Relaxed crystal structures

Tb5ThAs6 (C2/m), relaxed in r2SCAN+rVV10:
{"group": "C2/m", "cell": {"a": 7.157, "b": 12.404, "c": 7.155, "beta": 109.44}, "sites": [["Tb", "2a", 0, 0, 0], ["Tb", "4g", 0, 0.3337, 0], ["Tb", "4h", 0, 0.1667, 0.5], ["Th", "2d", 0, 0.5, 0.5], ["As", "4i", 0.2474, 0, 0.7514], ["As", "8j", 0.2477, 0.1682, 0.2474]]}

Sr2CdAs2 (Cmc21), relaxed in PBEsol:
{"group": "Cmc2_1", "cell": {"a": 4.42, "b": 16.733, "c": 7.562}, "sites": [["Sr", "4a", 0, 0.0346, 0], ["Sr", "4a", 0, 0.2033, 0.3438], ["Cd", "4a", 0, 0.4045, 0.157], ["As", "4a", 0, 0.1756, 0.7486], ["As", "4a", 0, 0.4367, 0.794]]}
